Relaxed crystal structures

Ti47CoGe48 (Pm), relaxed in r2SCAN:
{"group": "Pm", "cell": {"a": 13.38, "b": 11.193, "c": 10.206, "beta": 90.07}, "sites": [["Co", "1a", 0.0867, 0, 0.0858], ["Ti", "1a", 0.5885, 0, 0.0671], ["Ti", "1a", 0.0889, 0, 0.5673], ["Ti", "1a", 0.5895, 0, 0.5668], ["Ti", "1a", 0.3378, 0, 0.1818], ["Ti", "1a", 0.8386, 0, 0.1824], ["Ti", "1a", 0.3401, 0, 0.6801], ["Ti", "1a", 0.8393, 0, 0.6834], ["Ti", "2c", 0.0897, 0.3357, 0.0673], ["Ti", "2c", 0.5889, 0.3331, 0.067], ["Ti", "2c", 0.0884, 0.3328, 0.5674], ["Ti", "2c", 0.5893, 0.3334, 0.5671], ["Ti", "2c", 0.3382, 0.3316, 0.1819], ["Ti", "2c", 0.8391, 0.333, 0.1835], ["Ti", "2c", 0.3385, 0.3333, 0.6837], ["Ti", "2c", 0.8399, 0.3326, 0.6835], ["Ti", "2c", 0.1613, 0.1676, 0.3171], ["Ti", "2c", 0.6612, 0.1665, 0.3175], ["Ti", "2c", 0.1617, 0.1671, 0.8164], ["Ti", "2c", 0.6615, 0.1671, 0.8172], ["Ti", "2c", 0.4111, 0.1666, 0.4324], ["Ti", "2c", 0.9118, 0.1663, 0.4317], ["Ti", "2c", 0.4112, 0.1665, 0.9328], ["Ti", "2c", 0.9107, 0.1655, 0.9331], ["Ti", "1b", 0.1609, 0.5, 0.3163], ["Ti", "1b", 0.6613, 0.5, 0.3179], ["Ti", "1b", 0.1614, 0.5, 0.8176], ["Ti", "1b", 0.6612, 0.5, 0.8176], ["Ti", "1b", 0.4111, 0.5, 0.4322], ["Ti", "1b", 0.9114, 0.5, 0.4335], ["Ti", "1b", 0.4116, 0.5, 0.9322], ["Ti", "1b", 0.9111, 0.5, 0.9332], ["Ge", "1a", 0.0253, 0, 0.3308], ["Ge", "1a", 0.5249, 0, 0.3297], ["Ge", "1a", 0.0294, 0, 0.8448], ["Ge", "1a", 0.5258, 0, 0.8295], ["Ge", "1a", 0.2751, 0, 0.4187], ["Ge", "1a", 0.7755, 0, 0.4197], ["Ge", "1a", 0.2774, 0, 0.9155], ["Ge", "1a", 0.7747, 0, 0.9202], ["Ge", "2c", 0.0247, 0.3334, 0.3297], ["Ge", "2c", 0.5251, 0.3333, 0.3296], ["Ge", "2c", 0.025, 0.3328, 0.8307], ["Ge", "2c", 0.5252, 0.3335, 0.8297], ["Ge", "2c", 0.2751, 0.3337, 0.4196], ["Ge", "2c", 0.7753, 0.3332, 0.4206], ["Ge", "2c", 0.2754, 0.333, 0.9214], ["Ge", "2c", 0.7753, 0.3334, 0.9207], ["Ge", "2c", 0.2189, 0.1619, 0.0763], ["Ge", "2c", 0.7248, 0.1668, 0.0803], ["Ge", "2c", 0.2252, 0.1667, 0.5792], ["Ge", "2c", 0.7256, 0.1665, 0.5802], ["Ge", "2c", 0.4743, 0.1663, 0.1699], ["Ge", "2c", 0.9784, 0.1654, 0.1688], ["Ge", "2c", 0.4754, 0.167, 0.6698], ["Ge", "2c", 0.976, 0.1642, 0.6713], ["Ge", "1b", 0.2265, 0.5, 0.08], ["Ge", "1b", 0.7251, 0.5, 0.081], ["Ge", "1b", 0.2245, 0.5, 0.58], ["Ge", "1b", 0.7257, 0.5, 0.5809], ["Ge", "1b", 0.4742, 0.5, 0.1701], ["Ge", "1b", 0.9746, 0.5, 0.1707], ["Ge", "1b", 0.4748, 0.5, 0.6695], ["Ge", "1b", 0.9756, 0.5, 0.6708]]}

Ti47ReGe48 (Pm), relaxed in r2SCAN:
{"group": "Pm", "cell": {"a": 13.364, "b": 11.198, "c": 10.207, "beta": 89.92}, "sites": [["Re", "1a", 0.0883, 0, 0.071], ["Ti", "1a", 0.5881, 0, 0.0671], ["Ti", "1a", 0.0897, 0, 0.5676], ["Ti", "1a", 0.5894, 0, 0.5676], ["Ti", "1a", 0.3365, 0, 0.1835], ["Ti", "1a", 0.8403, 0, 0.1812], ["Ti", "1a", 0.3385, 0, 0.6822], ["Ti", "1a", 0.8398, 0, 0.6841], ["Ti", "2c", 0.0886, 0.3325, 0.0655], ["Ti", "2c", 0.5887, 0.333, 0.067], ["Ti", "2c", 0.0886, 0.3329, 0.5666], ["Ti", "2c", 0.5892, 0.333, 0.567], ["Ti", "2c", 0.338, 0.3325, 0.1828], ["Ti", "2c", 0.8396, 0.3323, 0.1816], ["Ti", "2c", 0.3386, 0.3333, 0.6833], ["Ti", "2c", 0.8392, 0.3329, 0.6828], ["Ti", "2c", 0.1622, 0.1669, 0.3178], ["Ti", "2c", 0.6612, 0.1666, 0.3173], ["Ti", "2c", 0.1609, 0.1669, 0.8173], ["Ti", "2c", 0.6611, 0.1665, 0.8171], ["Ti", "2c", 0.4115, 0.1667, 0.4332], ["Ti", "2c", 0.9124, 0.166, 0.4309], ["Ti", "2c", 0.4103, 0.1665, 0.9333], ["Ti", "2c", 0.9109, 0.1668, 0.9325], ["Ti", "1b", 0.1619, 0.5, 0.3169], ["Ti", "1b", 0.6613, 0.5, 0.3172], ["Ti", "1b", 0.1608, 0.5, 0.8169], ["Ti", "1b", 0.6611, 0.5, 0.8171], ["Ti", "1b", 0.4114, 0.5, 0.4322], ["Ti", "1b", 0.912, 0.5, 0.432], ["Ti", "1b", 0.4109, 0.5, 0.9329], ["Ti", "1b", 0.911, 0.5, 0.9322], ["Ge", "1a", 0.0261, 0, 0.3298], ["Ge", "1a", 0.5255, 0, 0.3306], ["Ge", "1a", 0.0264, 0, 0.8345], ["Ge", "1a", 0.5246, 0, 0.8301], ["Ge", "1a", 0.2757, 0, 0.4211], ["Ge", "1a", 0.7755, 0, 0.4193], ["Ge", "1a", 0.2759, 0, 0.9191], ["Ge", "1a", 0.7748, 0, 0.9204], ["Ge", "2c", 0.0261, 0.3335, 0.329], ["Ge", "2c", 0.5253, 0.3333, 0.3299], ["Ge", "2c", 0.0248, 0.3333, 0.8292], ["Ge", "2c", 0.5248, 0.3334, 0.8299], ["Ge", "2c", 0.2756, 0.3337, 0.4202], ["Ge", "2c", 0.7758, 0.3331, 0.4194], ["Ge", "2c", 0.2748, 0.3337, 0.9199], ["Ge", "2c", 0.7746, 0.3333, 0.9198], ["Ge", "2c", 0.2238, 0.1657, 0.0792], ["Ge", "2c", 0.7245, 0.1664, 0.0798], ["Ge", "2c", 0.2252, 0.1672, 0.5798], ["Ge", "2c", 0.7256, 0.1664, 0.5798], ["Ge", "2c", 0.4742, 0.1662, 0.1708], ["Ge", "2c", 0.976, 0.1665, 0.1699], ["Ge", "2c", 0.4749, 0.1667, 0.6703], ["Ge", "2c", 0.9753, 0.1662, 0.6695], ["Ge", "1b", 0.2244, 0.5, 0.0797], ["Ge", "1b", 0.7254, 0.5, 0.0803], ["Ge", "1b", 0.2247, 0.5, 0.5799], ["Ge", "1b", 0.7253, 0.5, 0.5797], ["Ge", "1b", 0.4744, 0.5, 0.1701], ["Ge", "1b", 0.9755, 0.5, 0.169], ["Ge", "1b", 0.475, 0.5, 0.6696], ["Ge", "1b", 0.9749, 0.5, 0.6693]]}

Ti47BeGe48 (Pm), relaxed in r2SCAN:
{"group": "Pm", "cell": {"a": 13.394, "b": 11.21, "c": 10.204, "beta": 90.04}, "sites": [["Be", "1a", -0.0035, 0, 0.046], ["Ti", "1a", 0.5884, 0, 0.0665], ["Ti", "1a", 0.0876, 0, 0.5662], ["Ti", "1a", 0.5893, 0, 0.566], ["Ti", "1a", 0.3392, 0, 0.1811], ["Ti", "1a", 0.8372, 0, 0.1831], ["Ti", "1a", 0.3396, 0, 0.6823], ["Ti", "1a", 0.8391, 0, 0.6818], ["Ti", "2c", 0.0909, 0.3359, 0.0693], ["Ti", "2c", 0.5889, 0.3332, 0.0674], ["Ti", "2c", 0.0894, 0.333, 0.5688], ["Ti", "2c", 0.589, 0.3337, 0.5671], ["Ti", "2c", 0.3391, 0.3322, 0.1825], ["Ti", "2c", 0.8393, 0.3332, 0.1829], ["Ti", "2c", 0.3383, 0.333, 0.6849], ["Ti", "2c", 0.8394, 0.3339, 0.6829], ["Ti", "2c", 0.1612, 0.17, 0.3173], ["Ti", "2c", 0.6606, 0.1666, 0.3171], ["Ti", "2c", 0.1628, 0.1688, 0.8143], ["Ti", "2c", 0.6607, 0.1675, 0.8168], ["Ti", "2c", 0.4108, 0.1664, 0.4318], ["Ti", "2c", 0.9114, 0.1655, 0.4303], ["Ti", "2c", 0.4117, 0.1656, 0.9317], ["Ti", "2c", 0.9083, 0.1671, 0.9312], ["Ti", "1b", 0.1615, 0.5, 0.3172], ["Ti", "1b", 0.6606, 0.5, 0.3183], ["Ti", "1b", 0.1623, 0.5, 0.8189], ["Ti", "1b", 0.6605, 0.5, 0.817], ["Ti", "1b", 0.4114, 0.5, 0.4328], ["Ti", "1b", 0.9104, 0.5, 0.4345], ["Ti", "1b", 0.4115, 0.5, 0.9323], ["Ti", "1b", 0.9106, 0.5, 0.9331], ["Ge", "1a", 0.0263, 0, 0.3266], ["Ge", "1a", 0.5245, 0, 0.3287], ["Ge", "1a", 0.0294, 0, 0.8328], ["Ge", "1a", 0.5256, 0, 0.8286], ["Ge", "1a", 0.2742, 0, 0.4169], ["Ge", "1a", 0.7747, 0, 0.4201], ["Ge", "1a", 0.2735, 0, 0.9187], ["Ge", "1a", 0.7725, 0, 0.9182], ["Ge", "2c", 0.0246, 0.3353, 0.3324], ["Ge", "2c", 0.5248, 0.3332, 0.3297], ["Ge", "2c", 0.0254, 0.3332, 0.8322], ["Ge", "2c", 0.5246, 0.3332, 0.83], ["Ge", "2c", 0.2755, 0.3338, 0.4204], ["Ge", "2c", 0.775, 0.3329, 0.42], ["Ge", "2c", 0.2757, 0.3318, 0.9241], ["Ge", "2c", 0.7741, 0.3343, 0.9203], ["Ge", "2c", 0.2175, 0.1605, 0.0768], ["Ge", "2c", 0.7253, 0.1669, 0.08], ["Ge", "2c", 0.2255, 0.1658, 0.5784], ["Ge", "2c", 0.7252, 0.1669, 0.5799], ["Ge", "2c", 0.4745, 0.1666, 0.1688], ["Ge", "2c", 0.9786, 0.1679, 0.1687], ["Ge", "2c", 0.4752, 0.1669, 0.6691], ["Ge", "2c", 0.9747, 0.1664, 0.67], ["Ge", "1b", 0.2277, 0.5, 0.081], ["Ge", "1b", 0.7248, 0.5, 0.0811], ["Ge", "1b", 0.2254, 0.5, 0.5809], ["Ge", "1b", 0.7251, 0.5, 0.5802], ["Ge", "1b", 0.4744, 0.5, 0.1701], ["Ge", "1b", 0.9748, 0.5, 0.1709], ["Ge", "1b", 0.4744, 0.5, 0.6701], ["Ge", "1b", 0.9761, 0.5, 0.6713]]}

Ti47CuGe48 (Pm), relaxed in r2SCAN:
{"group": "Pm", "cell": {"a": 13.398, "b": 11.196, "c": 10.208, "beta": 90.15}, "sites": [["Cu", "1a", 0.074, 0, 0.0745], ["Ti", "1a", 0.5887, 0, 0.0671], ["Ti", "1a", 0.0884, 0, 0.5674], ["Ti", "1a", 0.5896, 0, 0.5666], ["Ti", "1a", 0.3401, 0, 0.1815], ["Ti", "1a", 0.8381, 0, 0.1826], ["Ti", "1a", 0.3403, 0, 0.68], ["Ti", "1a", 0.8398, 0, 0.6836], ["Ti", "2c", 0.0901, 0.334, 0.0685], ["Ti", "2c", 0.5889, 0.3331, 0.0669], ["Ti", "2c", 0.0889, 0.3331, 0.5679], ["Ti", "2c", 0.5893, 0.3336, 0.5674], ["Ti", "2c", 0.3393, 0.3325, 0.1819], ["Ti", "2c", 0.8379, 0.3347, 0.1845], ["Ti", "2c", 0.3385, 0.3331, 0.6837], ["Ti", "2c", 0.84, 0.333, 0.6843], ["Ti", "2c", 0.1606, 0.1676, 0.3154], ["Ti", "2c", 0.6612, 0.1667, 0.3178], ["Ti", "2c", 0.1624, 0.1674, 0.8151], ["Ti", "2c", 0.6616, 0.1672, 0.8174], ["Ti", "2c", 0.4111, 0.1666, 0.4319], ["Ti", "2c", 0.9114, 0.1664, 0.4317], ["Ti", "2c", 0.4122, 0.1666, 0.9323], ["Ti", "2c", 0.9103, 0.1661, 0.9333], ["Ti", "1b", 0.1609, 0.5, 0.3162], ["Ti", "1b", 0.6614, 0.5, 0.3181], ["Ti", "1b", 0.1618, 0.5, 0.8175], ["Ti", "1b", 0.6611, 0.5, 0.8175], ["Ti", "1b", 0.4109, 0.5, 0.4322], ["Ti", "1b", 0.9111, 0.5, 0.4338], ["Ti", "1b", 0.4119, 0.5, 0.9321], ["Ti", "1b", 0.9108, 0.5, 0.9332], ["Ge", "1a", 0.0246, 0, 0.3312], ["Ge", "1a", 0.5251, 0, 0.3294], ["Ge", "1a", 0.0272, 0, 0.8358], ["Ge", "1a", 0.5262, 0, 0.8291], ["Ge", "1a", 0.2749, 0, 0.4169], ["Ge", "1a", 0.7754, 0, 0.4198], ["Ge", "1a", 0.2773, 0, 0.9151], ["Ge", "1a", 0.7748, 0, 0.9205], ["Ge", "2c", 0.0245, 0.334, 0.3307], ["Ge", "2c", 0.5251, 0.3334, 0.3299], ["Ge", "2c", 0.0255, 0.333, 0.8317], ["Ge", "2c", 0.5253, 0.3334, 0.8295], ["Ge", "2c", 0.2748, 0.3333, 0.419], ["Ge", "2c", 0.7751, 0.3332, 0.4215], ["Ge", "2c", 0.2759, 0.3329, 0.9218], ["Ge", "2c", 0.7751, 0.3335, 0.9213], ["Ge", "2c", 0.2206, 0.162, 0.0752], ["Ge", "2c", 0.7248, 0.167, 0.0805], ["Ge", "2c", 0.2253, 0.1663, 0.5783], ["Ge", "2c", 0.7257, 0.1665, 0.5806], ["Ge", "2c", 0.475, 0.1668, 0.1696], ["Ge", "2c", 0.9756, 0.1679, 0.1706], ["Ge", "2c", 0.4756, 0.167, 0.6695], ["Ge", "2c", 0.9758, 0.1656, 0.6703], ["Ge", "1b", 0.2265, 0.5, 0.0797], ["Ge", "1b", 0.7243, 0.5, 0.0806], ["Ge", "1b", 0.2251, 0.5, 0.5798], ["Ge", "1b", 0.7257, 0.5, 0.5812], ["Ge", "1b", 0.4749, 0.5, 0.1699], ["Ge", "1b", 0.9748, 0.5, 0.1706], ["Ge", "1b", 0.4747, 0.5, 0.6695], ["Ge", "1b", 0.9759, 0.5, 0.671]]}

Ti47VGe47Si (Pm), relaxed in r2SCAN:
{"group": "Pm", "cell": {"a": 13.366, "b": 11.185, "c": 10.203, "beta": 89.95}, "sites": [["V", "1a", 0.0903, 0, 0.0679], ["Ti", "1a", 0.5887, 0, 0.0673], ["Ti", "1a", 0.089, 0, 0.5675], ["Ti", "1a", 0.5889, 0, 0.5675], ["Ti", "1a", 0.3378, 0, 0.1825], ["Ti", "1a", 0.8394, 0, 0.1822], ["Ti", "1a", 0.3358, 0, 0.6898], ["Ti", "1a", 0.839, 0, 0.6834], ["Ti", "2c", 0.089, 0.3329, 0.0666], ["Ti", "2c", 0.5889, 0.3335, 0.0672], ["Ti", "2c", 0.0886, 0.333, 0.5667], ["Ti", "2c", 0.5886, 0.3329, 0.5675], ["Ti", "2c", 0.3379, 0.3323, 0.1827], ["Ti", "2c", 0.8397, 0.3323, 0.1822], ["Ti", "2c", 0.3384, 0.3333, 0.683], ["Ti", "2c", 0.8392, 0.333, 0.6828], ["Ti", "2c", 0.1622, 0.1665, 0.3165], ["Ti", "2c", 0.6612, 0.1665, 0.3172], ["Ti", "2c", 0.1627, 0.1644, 0.8176], ["Ti", "2c", 0.661, 0.1666, 0.8173], ["Ti", "2c", 0.4114, 0.1668, 0.433], ["Ti", "2c", 0.9119, 0.1661, 0.4322], ["Ti", "2c", 0.4081, 0.1633, 0.9326], ["Ti", "2c", 0.9111, 0.1668, 0.9329], ["Ti", "1b", 0.1614, 0.5, 0.3169], ["Ti", "1b", 0.6611, 0.5, 0.3173], ["Ti", "1b", 0.1614, 0.5, 0.8169], ["Ti", "1b", 0.6604, 0.5, 0.8175], ["Ti", "1b", 0.4113, 0.5, 0.4328], ["Ti", "1b", 0.9118, 0.5, 0.4327], ["Ti", "1b", 0.4108, 0.5, 0.9328], ["Ti", "1b", 0.9115, 0.5, 0.9324], ["Ge", "1a", 0.0261, 0, 0.3293], ["Ge", "1a", 0.5251, 0, 0.3302], ["Ge", "1a", 0.026, 0, 0.834], ["Ge", "1a", 0.5248, 0, 0.8304], ["Ge", "1a", 0.2756, 0, 0.4212], ["Ge", "1a", 0.7753, 0, 0.4198], ["Si", "1a", 0.2717, 0, 0.9261], ["Ge", "1a", 0.775, 0, 0.9203], ["Ge", "2c", 0.0254, 0.3329, 0.3292], ["Ge", "2c", 0.525, 0.3333, 0.33], ["Ge", "2c", 0.0258, 0.3326, 0.8295], ["Ge", "2c", 0.5238, 0.3324, 0.8306], ["Ge", "2c", 0.2752, 0.3335, 0.4201], ["Ge", "2c", 0.7755, 0.3332, 0.4197], ["Ge", "2c", 0.2747, 0.3332, 0.9201], ["Ge", "2c", 0.7748, 0.3336, 0.9198], ["Ge", "2c", 0.224, 0.164, 0.0777], ["Ge", "2c", 0.7248, 0.1667, 0.0799], ["Ge", "2c", 0.2251, 0.1667, 0.5795], ["Ge", "2c", 0.7251, 0.1666, 0.58], ["Ge", "2c", 0.4745, 0.1665, 0.1697], ["Ge", "2c", 0.977, 0.1651, 0.1689], ["Ge", "2c", 0.474, 0.1659, 0.6703], ["Ge", "2c", 0.9753, 0.166, 0.6703], ["Ge", "1b", 0.2249, 0.5, 0.0798], ["Ge", "1b", 0.7256, 0.5, 0.0806], ["Ge", "1b", 0.2247, 0.5, 0.5798], ["Ge", "1b", 0.7249, 0.5, 0.5802], ["Ge", "1b", 0.4741, 0.5, 0.1702], ["Ge", "1b", 0.9754, 0.5, 0.1695], ["Ge", "1b", 0.475, 0.5, 0.6703], ["Ge", "1b", 0.9751, 0.5, 0.6701]]}

Ti47VBeGe47 (Pm), relaxed in r2SCAN:
{"group": "Pm", "cell": {"a": 13.359, "b": 11.167, "c": 10.197, "beta": 89.97}, "sites": [["V", "1a", 0.0872, 0, 0.0703], ["Ti", "1a", 0.5889, 0, 0.0674], ["Ti", "1a", 0.0893, 0, 0.5682], ["Ti", "1a", 0.589, 0, 0.5676], ["Ti", "1a", 0.3388, 0, 0.1852], ["Ti", "1a", 0.8394, 0, 0.1827], ["Ti", "1a", 0.3336, 0, 0.6952], ["Ti", "1a", 0.8388, 0, 0.6837], ["Ti", "2c", 0.0906, 0.3309, 0.0672], ["Ti", "2c", 0.5888, 0.3339, 0.0671], ["Ti", "2c", 0.0886, 0.3329, 0.5668], ["Ti", "2c", 0.5883, 0.3329, 0.5675], ["Ti", "2c", 0.3365, 0.3305, 0.182], ["Ti", "2c", 0.8401, 0.3328, 0.1821], ["Ti", "2c", 0.338, 0.3326, 0.6836], ["Ti", "2c", 0.8396, 0.333, 0.6827], ["Ti", "2c", 0.1631, 0.166, 0.3127], ["Ti", "2c", 0.6611, 0.1667, 0.3173], ["Ti", "2c", 0.164, 0.1629, 0.817], ["Ti", "2c", 0.6603, 0.1662, 0.8174], ["Ti", "2c", 0.4114, 0.1667, 0.4327], ["Ti", "2c", 0.9119, 0.1664, 0.433], ["Ti", "2c", 0.406, 0.161, 0.932], ["Ti", "2c", 0.9113, 0.1663, 0.9331], ["Ti", "1b", 0.1616, 0.5, 0.3164], ["Ti", "1b", 0.6608, 0.5, 0.317], ["Ti", "1b", 0.1616, 0.5, 0.8168], ["Ti", "1b", 0.6594, 0.5, 0.8176], ["Ti", "1b", 0.4111, 0.5, 0.4329], ["Ti", "1b", 0.9121, 0.5, 0.4326], ["Ti", "1b", 0.4101, 0.5, 0.9324], ["Ti", "1b", 0.9118, 0.5, 0.932], ["Ge", "1a", 0.0263, 0, 0.3298], ["Ge", "1a", 0.5249, 0, 0.3302], ["Ge", "1a", 0.0283, 0, 0.8358], ["Ge", "1a", 0.5226, 0, 0.8316], ["Ge", "1a", 0.2752, 0, 0.4222], ["Ge", "1a", 0.7752, 0, 0.4203], ["Be", "1a", 0.2682, 0, 0.9333], ["Ge", "1a", 0.7746, 0, 0.9203], ["Ge", "2c", 0.0259, 0.3326, 0.3292], ["Ge", "2c", 0.5245, 0.3332, 0.3295], ["Ge", "2c", 0.0268, 0.3318, 0.8299], ["Ge", "2c", 0.5227, 0.3313, 0.8312], ["Ge", "2c", 0.2749, 0.3333, 0.4199], ["Ge", "2c", 0.7754, 0.3334, 0.4196], ["Ge", "2c", 0.2741, 0.3323, 0.9206], ["Ge", "2c", 0.7747, 0.3335, 0.9194], ["Ge", "2c", 0.2263, 0.1562, 0.0703], ["Ge", "2c", 0.725, 0.1669, 0.08], ["Ge", "2c", 0.2254, 0.1666, 0.5786], ["Ge", "2c", 0.7251, 0.1668, 0.5803], ["Ge", "2c", 0.4744, 0.1666, 0.1686], ["Ge", "2c", 0.9767, 0.1651, 0.1693], ["Ge", "2c", 0.4734, 0.1652, 0.6701], ["Ge", "2c", 0.9758, 0.1656, 0.6714], ["Ge", "1b", 0.2251, 0.5, 0.0794], ["Ge", "1b", 0.7257, 0.5, 0.0803], ["Ge", "1b", 0.2248, 0.5, 0.5796], ["Ge", "1b", 0.7249, 0.5, 0.5804], ["Ge", "1b", 0.4727, 0.5, 0.17], ["Ge", "1b", 0.9768, 0.5, 0.1687], ["Ge", "1b", 0.4747, 0.5, 0.6708], ["Ge", "1b", 0.9755, 0.5, 0.6706]]}

Ti47VCoGe47 (Pm), relaxed in r2SCAN:
{"group": "Pm", "cell": {"a": 13.381, "b": 11.173, "c": 10.201, "beta": 89.97}, "sites": [["V", "1a", 0.0856, 0, 0.0703], ["Ti", "1a", 0.5899, 0, 0.0679], ["Ti", "1a", 0.0883, 0, 0.5678], ["Ti", "1a", 0.5895, 0, 0.5672], ["Ti", "1a", 0.3379, 0, 0.184], ["Ti", "1a", 0.8392, 0, 0.1828], ["Ti", "1a", 0.3329, 0, 0.6989], ["Ti", "1a", 0.8387, 0, 0.6834], ["Ti", "2c", 0.09, 0.3316, 0.0665], ["Ti", "2c", 0.5895, 0.3338, 0.0673], ["Ti", "2c", 0.0885, 0.3331, 0.5664], ["Ti", "2c", 0.5884, 0.3332, 0.5678], ["Ti", "2c", 0.3371, 0.3309, 0.182], ["Ti", "2c", 0.84, 0.333, 0.1821], ["Ti", "2c", 0.3385, 0.3326, 0.6842], ["Ti", "2c", 0.8395, 0.3331, 0.6827], ["Ti", "2c", 0.1627, 0.1659, 0.3146], ["Ti", "2c", 0.661, 0.1666, 0.3171], ["Ti", "2c", 0.1648, 0.1615, 0.8192], ["Ti", "2c", 0.6615, 0.1667, 0.8172], ["Ti", "2c", 0.4117, 0.1668, 0.433], ["Ti", "2c", 0.9114, 0.1665, 0.4326], ["Ti", "2c", 0.4047, 0.1594, 0.9325], ["Ti", "2c", 0.9114, 0.1669, 0.933], ["Ti", "1b", 0.1617, 0.5, 0.3168], ["Ti", "1b", 0.6606, 0.5, 0.3173], ["Ti", "1b", 0.1617, 0.5, 0.8165], ["Ti", "1b", 0.6598, 0.5, 0.8177], ["Ti", "1b", 0.4113, 0.5, 0.4335], ["Ti", "1b", 0.9119, 0.5, 0.4324], ["Ti", "1b", 0.4105, 0.5, 0.9331], ["Ti", "1b", 0.9116, 0.5, 0.932], ["Ge", "1a", 0.0259, 0, 0.33], ["Ge", "1a", 0.5249, 0, 0.3304], ["Ge", "1a", 0.027, 0, 0.8339], ["Ge", "1a", 0.5253, 0, 0.8316], ["Ge", "1a", 0.2751, 0, 0.4216], ["Ge", "1a", 0.7751, 0, 0.4201], ["Co", "1a", 0.2691, 0, 0.9246], ["Ge", "1a", 0.7753, 0, 0.9206], ["Ge", "2c", 0.0258, 0.3328, 0.3288], ["Ge", "2c", 0.5246, 0.3333, 0.3299], ["Ge", "2c", 0.0267, 0.332, 0.829], ["Ge", "2c", 0.523, 0.3311, 0.8317], ["Ge", "2c", 0.2752, 0.3333, 0.4201], ["Ge", "2c", 0.7753, 0.3335, 0.4195], ["Ge", "2c", 0.2743, 0.3335, 0.9213], ["Ge", "2c", 0.7751, 0.3338, 0.9196], ["Ge", "2c", 0.225, 0.1579, 0.0733], ["Ge", "2c", 0.7252, 0.167, 0.0799], ["Ge", "2c", 0.2253, 0.1663, 0.5797], ["Ge", "2c", 0.725, 0.167, 0.58], ["Ge", "2c", 0.4743, 0.1665, 0.1689], ["Ge", "2c", 0.9761, 0.1656, 0.1694], ["Ge", "2c", 0.4739, 0.1651, 0.6707], ["Ge", "2c", 0.9752, 0.1659, 0.6704], ["Ge", "1b", 0.2249, 0.5, 0.0798], ["Ge", "1b", 0.7257, 0.5, 0.0805], ["Ge", "1b", 0.2251, 0.5, 0.5799], ["Ge", "1b", 0.7248, 0.5, 0.5804], ["Ge", "1b", 0.4733, 0.5, 0.1702], ["Ge", "1b", 0.9764, 0.5, 0.1685], ["Ge", "1b", 0.4751, 0.5, 0.6715], ["Ge", "1b", 0.9752, 0.5, 0.6701]]}

Ti47VGe47B (Pm), relaxed in r2SCAN:
{"group": "Pm", "cell": {"a": 13.364, "b": 11.142, "c": 10.187, "beta": 89.97}, "sites": [["V", "1a", 0.0868, 0, 0.0671], ["Ti", "1a", 0.5891, 0, 0.0674], ["Ti", "1a", 0.0889, 0, 0.5683], ["Ti", "1a", 0.5889, 0, 0.567], ["Ti", "1a", 0.339, 0, 0.182], ["Ti", "1a", 0.839, 0, 0.1827], ["Ti", "1a", 0.331, 0, 0.7036], ["Ti", "1a", 0.8388, 0, 0.6835], ["Ti", "2c", 0.0907, 0.3299, 0.0674], ["Ti", "2c", 0.5888, 0.3342, 0.067], ["Ti", "2c", 0.089, 0.3329, 0.5668], ["Ti", "2c", 0.5876, 0.3326, 0.5681], ["Ti", "2c", 0.336, 0.3293, 0.1817], ["Ti", "2c", 0.8402, 0.3329, 0.1824], ["Ti", "2c", 0.3379, 0.3322, 0.6836], ["Ti", "2c", 0.8396, 0.3331, 0.683], ["Ti", "2c", 0.1633, 0.1654, 0.3129], ["Ti", "2c", 0.661, 0.1666, 0.3171], ["Ti", "2c", 0.1671, 0.1547, 0.8204], ["Ti", "2c", 0.6608, 0.1673, 0.8173], ["Ti", "2c", 0.4114, 0.1667, 0.4323], ["Ti", "2c", 0.9118, 0.1662, 0.4329], ["Ti", "2c", 0.4018, 0.1536, 0.9321], ["Ti", "2c", 0.9109, 0.1673, 0.9335], ["Ti", "1b", 0.1617, 0.5, 0.3167], ["Ti", "1b", 0.6604, 0.5, 0.317], ["Ti", "1b", 0.1622, 0.5, 0.8168], ["Ti", "1b", 0.6583, 0.5, 0.8179], ["Ti", "1b", 0.4109, 0.5, 0.4332], ["Ti", "1b", 0.9124, 0.5, 0.4333], ["Ti", "1b", 0.4093, 0.5, 0.9326], ["Ti", "1b", 0.9129, 0.5, 0.9322], ["Ge", "1a", 0.0263, 0, 0.3296], ["Ge", "1a", 0.5247, 0, 0.3296], ["Ge", "1a", 0.0244, 0, 0.834], ["Ge", "1a", 0.5255, 0, 0.8309], ["Ge", "1a", 0.2758, 0, 0.4219], ["Ge", "1a", 0.775, 0, 0.4202], ["B", "1a", 0.2739, 0, 0.9271], ["Ge", "1a", 0.7748, 0, 0.9204], ["Ge", "2c", 0.026, 0.3324, 0.3294], ["Ge", "2c", 0.5244, 0.3333, 0.3297], ["Ge", "2c", 0.0287, 0.3304, 0.8296], ["Ge", "2c", 0.521, 0.33, 0.8318], ["Ge", "2c", 0.2749, 0.3331, 0.4199], ["Ge", "2c", 0.7753, 0.3335, 0.4199], ["Ge", "2c", 0.2741, 0.331, 0.9208], ["Ge", "2c", 0.7749, 0.3345, 0.9195], ["Ge", "2c", 0.2253, 0.1543, 0.0705], ["Ge", "2c", 0.7248, 0.1672, 0.0798], ["Ge", "2c", 0.2253, 0.166, 0.5797], ["Ge", "2c", 0.7249, 0.1669, 0.5802], ["Ge", "2c", 0.4744, 0.1667, 0.1677], ["Ge", "2c", 0.9765, 0.1648, 0.1695], ["Ge", "2c", 0.4723, 0.164, 0.6704], ["Ge", "2c", 0.9757, 0.1661, 0.6708], ["Ge", "1b", 0.2247, 0.5, 0.0794], ["Ge", "1b", 0.7257, 0.5, 0.0808], ["Ge", "1b", 0.225, 0.5, 0.5798], ["Ge", "1b", 0.7243, 0.5, 0.5807], ["Ge", "1b", 0.4718, 0.5, 0.1702], ["Ge", "1b", 0.9772, 0.5, 0.1689], ["Ge", "1b", 0.4743, 0.5, 0.6714], ["Ge", "1b", 0.9758, 0.5, 0.6714]]}
